Relaxed structures from a DFT study of thiophene adsorbed on TiN(111), with a full layer of NH in the places of the next N

They can include metastable forms and reference structures, such as a clean host or a free molecule. Learned potentials proposed many of the starting structures, and made any amorphous part.

A slab (C4H16N48O12STi48), relaxed in r2SCAN+rVV10 with the first 48 atoms held:
129
Lattice="10.3475 0 0 -5.1737 8.9612 0 0 0 31" pbc="T T F"
O 1.725 0 5
O 6.898 0 5
O -0.862 1.494 5
O 4.311 1.494 5
O 1.725 2.987 5
O 6.898 2.987 5
O -0.862 4.481 5
O 4.311 4.481 5
O -3.449 5.974 5
O 1.725 5.974 5
O -0.862 7.468 5
O 4.311 7.468 5
Ti 3.449 0 5.95
Ti 8.623 0 5.95
Ti 0.862 1.494 5.95
Ti 6.036 1.494 5.95
Ti -1.725 2.987 5.95
Ti 3.449 2.987 5.95
Ti 0.862 4.481 5.95
Ti 6.036 4.481 5.95
Ti -1.725 5.974 5.95
Ti 3.449 5.974 5.95
Ti -4.311 7.468 5.95
Ti 0.862 7.468 5.95
N 0 0 7.17
N 5.174 0 7.17
N 2.587 1.494 7.17
N 7.761 1.494 7.17
N 0 2.987 7.17
N 5.174 2.987 7.17
N -2.587 4.481 7.17
N 2.587 4.481 7.17
N 0 5.974 7.17
N 5.174 5.974 7.17
N -2.587 7.468 7.17
N 2.587 7.468 7.17
Ti 1.725 0 8.389
Ti 6.898 0 8.389
Ti -0.862 1.494 8.389
Ti 4.311 1.494 8.389
Ti 1.725 2.987 8.389
Ti 6.898 2.987 8.389
Ti -0.862 4.481 8.389
Ti 4.311 4.481 8.389
Ti -3.449 5.974 8.389
Ti 1.725 5.974 8.389
Ti -0.862 7.468 8.389
Ti 4.311 7.468 8.389
N 3.45 0.001 9.61
N 8.622 0 9.611
N 0.862 1.494 9.611
N 6.036 1.494 9.611
N -1.724 2.987 9.611
N 3.449 2.988 9.611
N 0.863 4.48 9.611
N 6.036 4.481 9.611
N -1.724 5.974 9.61
N 3.448 5.974 9.611
N -4.312 7.468 9.61
N 0.862 7.468 9.611
Ti -0.001 0.002 10.834
Ti 5.174 0.002 10.834
Ti 2.588 1.496 10.834
Ti 7.761 1.494 10.838
Ti 0.001 2.987 10.837
Ti 5.175 2.989 10.836
Ti -2.586 4.48 10.834
Ti 2.587 4.481 10.838
Ti 0.001 5.974 10.835
Ti 5.173 5.974 10.834
Ti -2.586 7.469 10.83
Ti 2.586 7.469 10.837
N 1.725 0.002 12.047
N 6.898 5.973 12.046
N -0.862 7.469 12.048
N 6.899 0.001 12.053
N -0.862 1.494 12.054
N 4.311 1.494 12.051
N 1.725 2.988 12.054
N 6.898 2.987 12.054
N -0.862 4.48 12.051
N 4.312 4.481 12.053
N 1.724 5.975 12.054
N 4.31 7.468 12.051
Ti 3.45 0.001 13.281
Ti 8.627 0.005 13.29
Ti 0.864 1.499 13.286
Ti 6.037 1.495 13.286
Ti -1.724 2.992 13.286
Ti 3.449 2.99 13.286
Ti 0.864 4.487 13.288
Ti 6.037 4.483 13.287
Ti -1.724 5.979 13.277
Ti 3.453 5.978 13.287
Ti -4.308 7.471 13.273
Ti 0.865 7.473 13.284
N -2.588 7.469 14.341
N 0.002 0 14.353
N 5.172 0 14.355
N 2.587 1.492 14.357
N 7.761 1.495 14.358
N 0 2.99 14.358
N 5.173 2.987 14.358
N -2.587 4.485 14.356
N 2.587 4.482 14.358
N -0.002 5.977 14.356
N 5.177 5.977 14.353
N 2.589 7.469 14.359
H 2.596 1.452 15.37
H 7.751 1.485 15.372
H -0.009 2.977 15.373
H 5.166 2.971 15.373
H -2.583 4.512 15.37
H 2.585 4.472 15.373
H -0.033 5.983 15.37
H 5.2 5.99 15.367
H -2.613 7.443 15.353
H 2.57 7.461 15.373
H -5.131 8.92 15.365
H -0.038 8.948 15.37
H 5.056 7.472 17.503
H 6.506 5.276 17.588
C -4.215 7.459 17.613
H 1.392 0.661 17.702
C -3.434 6.276 17.659
C -3.455 8.593 17.715
C -2.097 6.535 17.797
H -1.281 5.832 17.854
S -1.793 8.218 17.869

A slab (C4H16N48O12STi48), relaxed in r2SCAN+rVV10 with the first 48 atoms held:
129
Lattice="10.3475 0 0 -5.1737 8.9612 0 0 0 31" pbc="T T F"
O 1.725 0 5
O 6.898 0 5
O -0.862 1.494 5
O 4.311 1.494 5
O 1.725 2.987 5
O 6.898 2.987 5
O -0.862 4.481 5
O 4.311 4.481 5
O -3.449 5.974 5
O 1.725 5.974 5
O -0.862 7.468 5
O 4.311 7.468 5
Ti 3.449 0 5.95
Ti 8.623 0 5.95
Ti 0.862 1.494 5.95
Ti 6.036 1.494 5.95
Ti -1.725 2.987 5.95
Ti 3.449 2.987 5.95
Ti 0.862 4.481 5.95
Ti 6.036 4.481 5.95
Ti -1.725 5.974 5.95
Ti 3.449 5.974 5.95
Ti -4.311 7.468 5.95
Ti 0.862 7.468 5.95
N 0 0 7.17
N 5.174 0 7.17
N 2.587 1.494 7.17
N 7.761 1.494 7.17
N 0 2.987 7.17
N 5.174 2.987 7.17
N -2.587 4.481 7.17
N 2.587 4.481 7.17
N 0 5.974 7.17
N 5.174 5.974 7.17
N -2.587 7.468 7.17
N 2.587 7.468 7.17
Ti 1.725 0 8.389
Ti 6.898 0 8.389
Ti -0.862 1.494 8.389
Ti 4.311 1.494 8.389
Ti 1.725 2.987 8.389
Ti 6.898 2.987 8.389
Ti -0.862 4.481 8.389
Ti 4.311 4.481 8.389
Ti -3.449 5.974 8.389
Ti 1.725 5.974 8.389
Ti -0.862 7.468 8.389
Ti 4.311 7.468 8.389
N 3.45 0.001 9.611
N 8.623 0 9.611
N 0.863 1.494 9.611
N 6.036 1.493 9.611
N -1.724 2.987 9.611
N 3.449 2.987 9.611
N 0.862 4.481 9.611
N 6.036 4.48 9.61
N -1.724 5.974 9.611
N 3.448 5.974 9.61
N -4.311 7.469 9.61
N 0.862 7.468 9.611
Ti 0.001 0.002 10.834
Ti 5.174 0.001 10.838
Ti 2.588 1.495 10.837
Ti 7.762 1.493 10.836
Ti 0 2.988 10.838
Ti 5.175 2.987 10.834
Ti -2.586 4.481 10.834
Ti 2.586 4.481 10.834
Ti -0.001 5.975 10.837
Ti 5.175 5.975 10.83
Ti -2.586 7.47 10.834
Ti 2.586 7.47 10.834
N 4.312 4.48 12.047
N -3.448 5.974 12.048
N 4.311 7.47 12.047
N 1.725 0.001 12.051
N 6.899 0 12.054
N -0.862 1.494 12.054
N 4.312 1.494 12.054
N 1.725 2.987 12.054
N 6.899 2.987 12.051
N -0.862 4.481 12.053
N 1.723 5.974 12.051
N -0.862 7.468 12.054
Ti 3.451 0.001 13.287
Ti 8.625 0.006 13.287
Ti 0.863 1.496 13.286
Ti 6.037 1.498 13.285
Ti -1.724 2.993 13.286
Ti 3.451 2.989 13.286
Ti 0.867 4.483 13.289
Ti 6.037 4.487 13.28
Ti -1.723 5.977 13.285
Ti 3.453 5.978 13.275
Ti -4.31 7.47 13.277
Ti 0.866 7.471 13.288
N 5.173 5.975 14.341
N 5.174 0 14.358
N 2.587 1.493 14.358
N 7.76 1.496 14.358
N 0 2.988 14.358
N 5.174 2.991 14.356
N -2.589 4.483 14.356
N 2.589 4.482 14.351
N 0.002 5.975 14.358
N -2.589 7.467 14.356
N 2.59 7.467 14.355
N 5.174 8.959 14.357
H 2.579 1.482 15.373
H 7.753 1.492 15.373
H -0.01 2.979 15.372
H 5.187 3.016 15.37
H 2.632 4.502 15.364
H 7.72 4.475 15.37
H -0.017 5.963 15.373
H 5.159 5.99 15.354
H -2.618 7.444 15.37
H 2.614 7.437 15.368
H 5.179 8.918 15.37
H -0.002 8.955 15.373
H 2.468 5.926 17.513
C 3.544 5.88 17.619
H 4.034 8.039 17.623
H 3.858 3.696 17.678
C 4.241 4.705 17.703
C 4.387 7.018 17.678
C 5.709 6.684 17.806
S 5.92 4.987 17.858
H -3.784 7.34 17.871

A slab (C4H16N48O12STi48), relaxed in r2SCAN+rVV10 with the first 48 atoms held:
129
Lattice="10.3475 0 0 -5.1737 8.9612 0 0 0 31" pbc="T T F"
O 1.725 0 5
O 6.898 0 5
O -0.862 1.494 5
O 4.311 1.494 5
O 1.725 2.987 5
O 6.898 2.987 5
O -0.862 4.481 5
O 4.311 4.481 5
O -3.449 5.974 5
O 1.725 5.974 5
O -0.862 7.468 5
O 4.311 7.468 5
Ti 3.449 0 5.95
Ti 8.623 0 5.95
Ti 0.862 1.494 5.95
Ti 6.036 1.494 5.95
Ti -1.725 2.987 5.95
Ti 3.449 2.987 5.95
Ti 0.862 4.481 5.95
Ti 6.036 4.481 5.95
Ti -1.725 5.974 5.95
Ti 3.449 5.974 5.95
Ti -4.311 7.468 5.95
Ti 0.862 7.468 5.95
N 0 0 7.17
N 5.174 0 7.17
N 2.587 1.494 7.17
N 7.761 1.494 7.17
N 0 2.987 7.17
N 5.174 2.987 7.17
N -2.587 4.481 7.17
N 2.587 4.481 7.17
N 0 5.974 7.17
N 5.174 5.974 7.17
N -2.587 7.468 7.17
N 2.587 7.468 7.17
Ti 1.725 0 8.389
Ti 6.898 0 8.389
Ti -0.862 1.494 8.389
Ti 4.311 1.494 8.389
Ti 1.725 2.987 8.389
Ti 6.898 2.987 8.389
Ti -0.862 4.481 8.389
Ti 4.311 4.481 8.389
Ti -3.449 5.974 8.389
Ti 1.725 5.974 8.389
Ti -0.862 7.468 8.389
Ti 4.311 7.468 8.389
N 3.449 0 9.611
N 8.622 0 9.61
N 0.863 1.494 9.61
N 6.035 1.494 9.611
N -1.724 2.987 9.611
N 3.45 2.988 9.611
N 0.863 4.481 9.611
N 6.036 4.48 9.611
N -1.724 5.974 9.611
N 3.449 5.974 9.611
N -4.311 7.467 9.61
N 0.862 7.468 9.611
Ti 0.001 0.002 10.831
Ti 5.173 0.001 10.837
Ti 2.587 1.495 10.834
Ti 7.76 1.495 10.834
Ti 0.001 2.989 10.834
Ti 5.174 2.988 10.838
Ti -2.585 4.481 10.837
Ti 2.588 4.482 10.836
Ti 0 5.975 10.838
Ti 5.174 5.974 10.834
Ti -2.586 7.468 10.835
Ti 2.586 7.468 10.834
N 1.725 0.001 12.048
N -0.862 1.495 12.047
N 4.311 7.467 12.047
N 6.897 0 12.051
N 4.312 1.494 12.053
N 1.725 2.988 12.052
N 6.899 2.987 12.054
N -0.862 4.481 12.054
N 4.311 4.481 12.054
N -3.449 5.974 12.052
N 1.725 5.974 12.054
N -0.862 7.468 12.054
Ti 3.452 0.004 13.284
Ti 8.626 0.003 13.274
Ti 0.864 1.495 13.281
Ti 6.041 1.497 13.288
Ti -1.723 2.991 13.285
Ti 3.451 2.989 13.287
Ti 0.863 4.483 13.286
Ti 6.037 4.486 13.287
Ti -1.723 5.98 13.289
Ti 3.45 5.977 13.287
Ti -4.31 7.473 13.278
Ti 0.866 7.471 13.287
N 0 -0.001 14.341
N 5.176 0.001 14.358
N 2.586 1.493 14.356
N 7.764 1.493 14.355
N 0 2.985 14.357
N 5.174 2.987 14.358
N -2.587 4.483 14.359
N 2.586 4.48 14.358
N 0 5.975 14.358
N 5.174 5.977 14.354
N -2.589 7.47 14.355
N 2.59 7.47 14.354
H 2.555 1.468 15.37
H 7.791 1.461 15.369
H 0.004 2.95 15.371
H 5.166 2.976 15.372
H 2.579 4.465 15.373
H 7.755 4.465 15.373
H -0.002 5.965 15.373
H 5.177 6.016 15.367
H -2.624 7.484 15.369
H 2.611 7.484 15.368
H 5.14 8.948 15.354
H -0.014 8.956 15.373
H 3.948 6.576 17.535
C 4.442 7.534 17.636
H 2.69 8.887 17.614
H -3.792 6.902 17.72
C 5.8 7.673 17.731
C 3.765 8.778 17.678
C 9.795 0.877 17.802
S 1.076 0.356 17.87
H -0.79 1.928 17.856

A slab (C4H16N48O12STi48), relaxed in r2SCAN+rVV10 with the first 48 atoms held:
129
Lattice="10.3475 0 0 -5.1737 8.9612 0 0 0 31" pbc="T T F"
O 1.725 0 5
O 6.898 0 5
O -0.862 1.494 5
O 4.311 1.494 5
O 1.725 2.987 5
O 6.898 2.987 5
O -0.862 4.481 5
O 4.311 4.481 5
O -3.449 5.974 5
O 1.725 5.974 5
O -0.862 7.468 5
O 4.311 7.468 5
Ti 3.449 0 5.95
Ti 8.623 0 5.95
Ti 0.862 1.494 5.95
Ti 6.036 1.494 5.95
Ti -1.725 2.987 5.95
Ti 3.449 2.987 5.95
Ti 0.862 4.481 5.95
Ti 6.036 4.481 5.95
Ti -1.725 5.974 5.95
Ti 3.449 5.974 5.95
Ti -4.311 7.468 5.95
Ti 0.862 7.468 5.95
N 0 0 7.17
N 5.174 0 7.17
N 2.587 1.494 7.17
N 7.761 1.494 7.17
N 0 2.987 7.17
N 5.174 2.987 7.17
N -2.587 4.481 7.17
N 2.587 4.481 7.17
N 0 5.974 7.17
N 5.174 5.974 7.17
N -2.587 7.468 7.17
N 2.587 7.468 7.17
Ti 1.725 0 8.389
Ti 6.898 0 8.389
Ti -0.862 1.494 8.389
Ti 4.311 1.494 8.389
Ti 1.725 2.987 8.389
Ti 6.898 2.987 8.389
Ti -0.862 4.481 8.389
Ti 4.311 4.481 8.389
Ti -3.449 5.974 8.389
Ti 1.725 5.974 8.389
Ti -0.862 7.468 8.389
Ti 4.311 7.468 8.389
N 3.449 0.001 9.611
N 8.623 0 9.611
N 0.863 1.493 9.611
N 6.036 1.494 9.611
N -1.724 2.987 9.61
N 3.448 2.987 9.611
N 0.862 4.481 9.611
N 6.035 4.481 9.61
N -1.724 5.975 9.61
N 3.448 5.975 9.611
N -4.312 7.468 9.611
N 0.863 7.469 9.611
Ti 0.001 0 10.837
Ti 5.174 0.002 10.837
Ti 2.587 1.494 10.838
Ti 7.761 1.493 10.834
Ti 0.002 2.987 10.834
Ti 5.173 2.988 10.834
Ti -2.587 4.481 10.83
Ti 2.586 4.482 10.836
Ti 0.001 5.976 10.834
Ti 5.173 5.975 10.834
Ti -2.586 7.47 10.834
Ti 2.587 7.469 10.838
N 6.897 2.987 12.047
N -0.861 4.481 12.047
N -3.45 5.975 12.048
N 1.724 0 12.053
N 6.898 0.001 12.054
N -0.862 1.493 12.051
N 4.311 1.494 12.054
N 1.724 2.988 12.054
N 4.311 4.481 12.051
N 1.725 5.975 12.054
N -0.862 7.469 12.051
N 4.311 7.468 12.053
Ti 3.449 0.002 13.288
Ti 8.623 0.006 13.289
Ti 0.863 1.499 13.287
Ti 6.037 1.497 13.286
Ti -1.723 2.992 13.275
Ti 3.452 2.99 13.286
Ti 0.865 4.485 13.287
Ti 6.04 4.485 13.281
Ti -1.724 5.976 13.277
Ti 3.453 5.979 13.286
Ti -4.311 7.471 13.284
Ti 0.864 7.47 13.287
N -2.586 4.481 14.34
N 0 0.002 14.359
N 5.173 -0.001 14.359
N 2.587 1.494 14.359
N 7.761 1.498 14.355
N -0.003 2.99 14.355
N 5.176 2.989 14.357
N 2.589 4.481 14.359
N -0.003 5.974 14.354
N 5.175 5.974 14.355
N -2.587 7.465 14.355
N 2.587 7.468 14.358
H 2.58 1.488 15.373
H 7.756 1.537 15.368
H -0.039 2.991 15.368
H 5.19 3.007 15.371
H -2.571 4.462 15.353
H 2.588 4.474 15.373
H 5.191 5.942 15.369
H -0.05 5.958 15.367
H -2.597 7.421 15.369
H 2.583 7.455 15.372
H 5.172 8.941 15.373
H -0.003 8.952 15.373
H -1.295 2.288 17.549
C -1.827 3.226 17.636
H -0.132 4.648 17.575
H 6.435 2.51 17.745
C 7.158 3.311 17.736
C -1.201 4.497 17.651
C -2.1 5.524 17.763
H -1.904 6.585 17.795
S 6.642 4.938 17.85

A slab (C4H16N48O12STi48), relaxed in rev-vdW-DF2 with the first 48 atoms held:
129
Lattice="10.362 0 0 -5.181 8.9737 0 0 0 31.0434" pbc="T T F"
O 1.727 0 5.007
O 6.908 0 5.007
O -0.863 1.496 5.007
O 4.317 1.496 5.007
O 1.727 2.991 5.007
O 6.908 2.991 5.007
O -0.863 4.487 5.007
O 4.317 4.487 5.007
O -3.454 5.982 5.007
O 1.727 5.982 5.007
O -0.863 7.479 5.007
O 4.317 7.479 5.007
Ti 3.454 0 5.958
Ti 8.635 0 5.958
Ti 0.863 1.496 5.958
Ti 6.045 1.496 5.958
Ti -1.727 2.991 5.958
Ti 3.454 2.991 5.958
Ti 0.863 4.487 5.958
Ti 6.045 4.487 5.958
Ti -1.727 5.982 5.958
Ti 3.454 5.982 5.958
Ti -4.317 7.479 5.958
Ti 0.863 7.479 5.958
N 0 0 7.18
N 5.181 0 7.18
N 2.591 1.496 7.18
N 7.772 1.496 7.18
N 0 2.991 7.18
N 5.181 2.991 7.18
N -2.591 4.487 7.18
N 2.591 4.487 7.18
N 0 5.982 7.18
N 5.181 5.982 7.18
N -2.591 7.479 7.18
N 2.591 7.479 7.18
Ti 1.727 0 8.401
Ti 6.908 0 8.401
Ti -0.863 1.496 8.401
Ti 4.317 1.496 8.401
Ti 1.727 2.991 8.401
Ti 6.908 2.991 8.401
Ti -0.863 4.487 8.401
Ti 4.317 4.487 8.401
Ti -3.454 5.982 8.401
Ti 1.727 5.982 8.401
Ti -0.863 7.479 8.401
Ti 4.317 7.479 8.401
N 3.455 0.001 9.623
N 8.634 0.001 9.624
N 0.864 1.496 9.623
N 6.045 1.496 9.624
N -1.727 2.991 9.624
N 3.455 2.993 9.624
N 0.864 4.487 9.624
N 6.045 4.487 9.624
N -1.726 5.982 9.624
N 3.454 5.983 9.624
N -4.317 7.479 9.623
N 0.864 7.478 9.624
Ti -0.001 0.002 10.849
Ti 2.592 1.498 10.849
Ti 5.182 5.983 10.85
Ti -2.588 7.479 10.849
Ti 5.182 0.002 10.851
Ti 7.772 1.497 10.852
Ti 0.001 2.993 10.851
Ti 5.182 2.993 10.852
Ti -2.589 4.487 10.851
Ti 2.591 4.489 10.852
Ti 0.001 5.983 10.852
Ti 2.59 7.479 10.852
N 1.728 0.001 12.062
N 6.909 0 12.069
N -0.863 1.496 12.068
N 4.318 1.497 12.068
N 1.727 2.992 12.067
N 6.908 2.992 12.069
N -0.863 4.488 12.069
N 4.318 4.487 12.069
N -3.453 5.982 12.066
N 1.728 5.983 12.069
N -0.863 7.479 12.068
N 4.316 7.478 12.066
Ti 3.455 0.003 13.298
Ti 8.639 0.003 13.303
Ti 0.865 1.498 13.297
Ti 6.047 1.499 13.3
Ti -1.724 2.994 13.3
Ti 3.455 2.992 13.3
Ti 0.865 4.49 13.3
Ti 6.046 4.49 13.301
Ti -1.726 5.988 13.303
Ti 3.456 5.985 13.302
Ti -4.316 7.481 13.29
Ti 0.865 7.482 13.3
N 0.003 -0.001 14.374
N 5.181 0.001 14.383
N 2.591 1.495 14.378
N 7.773 1.496 14.384
N 0.001 2.992 14.383
N 5.182 2.991 14.383
N -2.591 4.489 14.384
N 2.59 4.487 14.384
N 0 5.984 14.384
N 5.182 5.984 14.379
N -2.593 7.48 14.373
N 2.593 7.479 14.385
H 2.562 1.474 15.402
H 7.765 1.489 15.408
H 0.008 2.977 15.407
H 5.171 2.985 15.407
H 2.586 4.471 15.408
H 7.77 4.477 15.408
H -0.004 5.973 15.408
H 5.197 6.002 15.401
H -2.622 7.49 15.396
H 2.586 7.472 15.409
H -5.155 8.938 15.397
H -0.013 8.972 15.407
H -3.048 6.094 17.748
H 4.78 6.854 17.743
C -3.375 7.131 17.813
C 5.625 7.54 17.807
H 9.748 0.516 17.906
C -2.506 8.193 17.899
H -1.42 8.178 17.916
C -4.879 8.904 17.888
S 1.831 0.716 17.975

A slab (C4H16N48O12STi48), relaxed in vdW-DF2 with the first 48 atoms held:
129
Lattice="10.6041 0 0 -5.3021 9.1834 0 0 0 31.7688" pbc="T T F"
O 1.768 0 5.124
O 7.069 0 5.124
O -0.883 1.531 5.124
O 4.418 1.531 5.124
O 1.768 3.061 5.124
O 7.069 3.061 5.124
O -0.883 4.592 5.124
O 4.418 4.592 5.124
O -3.535 6.122 5.124
O 1.768 6.122 5.124
O -0.883 7.653 5.124
O 4.418 7.653 5.124
Ti 3.534 0 6.098
Ti 8.837 0 6.098
Ti 0.883 1.531 6.098
Ti 6.186 1.531 6.098
Ti -1.768 3.061 6.098
Ti 3.534 3.061 6.098
Ti 0.883 4.592 6.098
Ti 6.186 4.592 6.098
Ti -1.768 6.122 6.098
Ti 3.534 6.122 6.098
Ti -4.418 7.653 6.098
Ti 0.883 7.653 6.098
N 0 0 7.348
N 5.302 0 7.348
N 2.651 1.531 7.348
N 7.953 1.531 7.348
N 0 3.061 7.348
N 5.302 3.061 7.348
N -2.651 4.592 7.348
N 2.651 4.592 7.348
N 0 6.122 7.348
N 5.302 6.122 7.348
N -2.651 7.653 7.348
N 2.651 7.653 7.348
Ti 1.768 0 8.597
Ti 7.069 0 8.597
Ti -0.883 1.531 8.597
Ti 4.418 1.531 8.597
Ti 1.768 3.061 8.597
Ti 7.069 3.061 8.597
Ti -0.883 4.592 8.597
Ti 4.418 4.592 8.597
Ti -3.535 6.122 8.597
Ti 1.768 6.122 8.597
Ti -0.883 7.653 8.597
Ti 4.418 7.653 8.597
N 3.535 0.001 9.847
N 8.837 0 9.848
N 0.884 1.531 9.848
N 6.186 1.531 9.848
N -1.767 3.061 9.847
N 3.535 3.062 9.848
N 0.884 4.592 9.848
N 6.186 4.592 9.847
N -1.767 6.123 9.847
N 3.534 6.123 9.848
N -4.418 7.653 9.847
N 0.884 7.654 9.848
Ti 0.001 0.001 11.103
Ti 5.303 0.002 11.104
Ti 2.652 1.533 11.104
Ti 7.954 1.531 11.104
Ti 0.001 3.062 11.104
Ti 5.302 3.062 11.102
Ti -2.649 4.592 11.101
Ti 2.651 4.593 11.104
Ti 0.001 6.124 11.103
Ti 5.301 6.125 11.101
Ti -2.65 7.655 11.101
Ti 2.651 7.654 11.105
N 1.768 0.001 12.346
N 7.07 0 12.348
N -0.883 1.531 12.347
N 4.418 1.531 12.347
N 1.768 3.062 12.348
N 7.07 3.06 12.344
N -0.883 4.592 12.345
N 4.418 4.592 12.345
N -3.534 6.123 12.341
N 1.768 6.123 12.348
N -0.883 7.654 12.346
N 4.418 7.653 12.347
Ti 3.536 0.002 13.615
Ti 8.839 0.003 13.615
Ti 0.885 1.534 13.615
Ti 6.188 1.534 13.616
Ti -1.766 3.067 13.616
Ti 3.537 3.063 13.617
Ti 0.885 4.596 13.615
Ti 6.188 4.595 13.607
Ti -1.766 6.126 13.612
Ti 3.539 6.126 13.619
Ti -4.417 7.656 13.613
Ti 0.886 7.656 13.615
N 0.001 0 14.696
N 5.302 0 14.697
N 2.651 1.53 14.697
N 7.953 1.533 14.697
N -0.001 3.062 14.697
N 5.303 3.063 14.693
N -2.652 4.594 14.684
N 2.653 4.592 14.698
N -0.001 6.123 14.696
N 5.304 6.122 14.688
N -2.651 7.652 14.69
N 2.652 7.653 14.697
H 2.648 1.52 15.716
H 7.952 1.527 15.717
H -0.003 3.055 15.717
H 5.311 3.074 15.713
H 2.647 4.587 15.718
H 7.943 4.6 15.702
H -0.014 6.12 15.716
H 5.328 6.099 15.707
H -2.667 7.638 15.709
H 2.647 7.65 15.717
H -5.296 9.174 15.716
H -0.008 9.179 15.716
H 7.767 3.287 18.14
H 5.22 3.969 18.139
C 7.417 4.308 18.21
C 6.035 4.678 18.208
C -2.346 5.39 18.303
H -1.269 5.403 18.318
C 5.847 6.036 18.298
H 4.92 6.586 18.321
S -3.238 6.883 18.39
